Relaxed structures: Fm-3m NaI(110) on R-3m KLaO2(10-14)

3 cells of NaI(110) on 3 of KLaO2(10-14), with [1-1-2] along [20-2-1]; the film is strained by +0.5% and −4.0% in the plane and +1.3% along its normal. The learned potential PET-MAD placed the film on the substrate, for up to three pairs of terminations. DFT then relaxed up to 6 Å on each side of the interface, with the rest of the substrate held and the rest of the film rigid, and the same atoms of each slab alone.

The interface (24 I, 21 K, 21 La, 24 Na and 42 O atoms), relaxed in r2SCAN+rVV10:
132
Lattice="0 7.5034 0 -11.1099 0 0 0 0 50.4" pbc="T T F"
K -11.106 4.115 7.621
K -7.402 4.115 7.621
K -3.699 4.115 7.621
O -9.26 6.309 7.716
O -5.557 6.309 7.716
O -1.853 6.309 7.716
La -7.407 0.26 7.781
La -3.704 0.26 7.781
La -0.001 0.26 7.781
O -9.259 1.926 7.966
O -5.556 1.926 7.966
O -1.853 1.926 7.966
O -11.108 0.546 10.116
O -7.404 0.546 10.116
O -3.701 0.546 10.116
La -9.261 2.17 10.322
La -5.558 2.17 10.322
La -1.855 2.17 10.322
K -9.257 5.883 10.383
K -5.553 5.883 10.383
K -1.85 5.883 10.383
O -7.408 3.742 10.562
O -3.704 3.742 10.562
O -0.001 3.742 10.562
O -9.258 2.35 12.797
O -5.555 2.35 12.797
O -1.852 2.35 12.797
K -7.407 0.192 12.992
K -3.703 0.192 12.992
K 0 0.192 12.992
La -7.407 3.944 12.992
La -3.703 3.944 12.992
La 0 3.944 12.992
O -9.258 5.538 13.187
O -5.555 5.538 13.187
O -1.852 5.538 13.187
O -7.407 4.178 15.432
O -3.703 4.178 15.432
O 0 4.178 15.432
K -9.258 2.02 15.627
K -5.555 2.02 15.627
K -1.852 2.02 15.627
La -9.258 5.772 15.627
La -5.555 5.772 15.627
La -1.852 5.772 15.627
O -7.407 7.366 15.823
O -3.703 7.366 15.823
O 0 7.366 15.823
O -9.258 6.005 18.067
O -5.555 6.005 18.067
O -1.852 6.005 18.067
La -7.407 0.096 18.263
La -3.703 0.096 18.263
La 0 0.096 18.263
K -7.407 3.848 18.263
K -3.703 3.848 18.263
K 0 3.848 18.263
O -9.258 1.69 18.458
O -5.555 1.69 18.458
O -1.852 1.69 18.458
O -11.1 0.309 20.704
O -7.417 0.329 20.705
O -3.701 0.304 20.71
K -5.547 5.658 20.843
La -9.25 1.893 20.93
La -5.553 1.892 20.936
La -1.86 1.902 20.914
K -9.265 5.646 20.86
K -1.853 5.673 20.92
O -7.404 3.515 21.133
O -3.696 3.525 21.14
O -0.012 3.532 21.182
O -1.872 2.142 23.237
O -5.574 2.131 23.324
O -9.219 2.15 23.329
O -5.511 5.265 23.433
La -11.1 3.687 23.517
La -7.389 3.842 23.469
La -3.727 3.759 23.52
O -9.311 5.197 23.479
K -11.041 7.387 23.553
K -7.455 7.453 23.595
K -3.708 7.488 23.59
O -1.833 5.222 24.005
Na -1.835 5.608 26.254
I -0.077 0.857 26.789
I -7.463 5.703 26.798
I -3.845 3.135 26.9
Na -5.642 0.69 27.108
Na -9.289 3.226 27.099
I -0.146 4.538 29.012
I -3.692 6.904 29.037
Na -9.381 6.986 28.999
Na -1.917 1.96 29.068
Na -5.624 4.492 29.084
I -7.482 1.959 29.188
Na -5.573 0.677 31.396
I -0.071 0.729 31.38
I -3.775 3.211 31.391
Na -9.38 3.258 31.399
I -7.495 5.728 31.365
Na -1.923 5.721 31.389
I -7.481 1.969 33.675
Na -1.927 1.969 33.675
Na -5.63 4.47 33.675
I -0.075 4.47 33.675
Na -9.333 6.971 33.675
I -3.778 6.971 33.675
Na -5.63 0.718 35.961
I -0.075 0.718 35.961
Na -9.333 3.22 35.961
I -3.778 3.22 35.961
I -7.481 5.721 35.961
Na -1.927 5.721 35.961
I -7.481 1.969 38.245
Na -1.927 1.969 38.245
Na -5.63 4.47 38.245
I -0.075 4.47 38.245
Na -9.333 6.971 38.245
I -3.778 6.971 38.245
I -0.074 0.725 40.479
I -3.777 3.226 40.479
I -7.481 5.728 40.479
Na -5.623 0.722 40.626
Na -9.326 3.223 40.626
Na -1.919 5.724 40.626
Na -1.93 1.978 42.577
Na -5.633 4.479 42.577
Na -9.336 6.98 42.577
I -7.478 1.972 42.866
I -0.071 4.473 42.866
I -3.774 6.974 42.866

The strained slab of Fm-3m NaI(110) alone (24 I and 24 Na atoms), relaxed in r2SCAN+rVV10:
48
Lattice="0 7.5034 0 -11.1099 0 0 0 0 30.24" pbc="T T F"
I -0.067 0.72 7.078
I -3.771 3.221 7.078
I -7.474 5.722 7.078
Na -5.63 0.724 7.393
Na -9.333 3.225 7.393
Na -1.926 5.726 7.393
Na -1.917 1.969 9.308
Na -5.621 4.47 9.308
Na -9.324 6.972 9.308
I -7.477 1.973 9.491
I -0.07 4.474 9.491
I -3.774 6.975 9.491
Na -5.626 0.716 11.748
I -0.07 0.717 11.684
Na -9.329 3.217 11.748
I -3.773 3.218 11.684
I -7.476 5.719 11.684
Na -1.923 5.718 11.748
I -7.476 1.964 13.972
Na -1.921 1.964 13.972
Na -5.625 4.465 13.972
I -0.07 4.465 13.972
Na -9.328 6.967 13.972
I -3.773 6.967 13.972
Na -5.625 0.714 16.257
I -0.07 0.714 16.257
Na -9.328 3.215 16.257
I -3.773 3.215 16.257
I -7.476 5.716 16.257
Na -1.921 5.716 16.257
I -7.476 1.964 18.542
Na -1.921 1.964 18.542
Na -5.625 4.465 18.542
I -0.07 4.465 18.542
Na -9.328 6.967 18.542
I -3.773 6.967 18.542
I -0.069 0.721 20.775
I -3.772 3.222 20.775
I -7.476 5.723 20.775
Na -5.618 0.717 20.922
Na -9.321 3.218 20.922
Na -1.914 5.719 20.922
Na -1.925 1.973 22.873
Na -5.628 4.474 22.873
Na -9.331 6.975 22.873
I -7.473 1.967 23.162
I -0.066 4.468 23.162
I -3.769 6.97 23.162
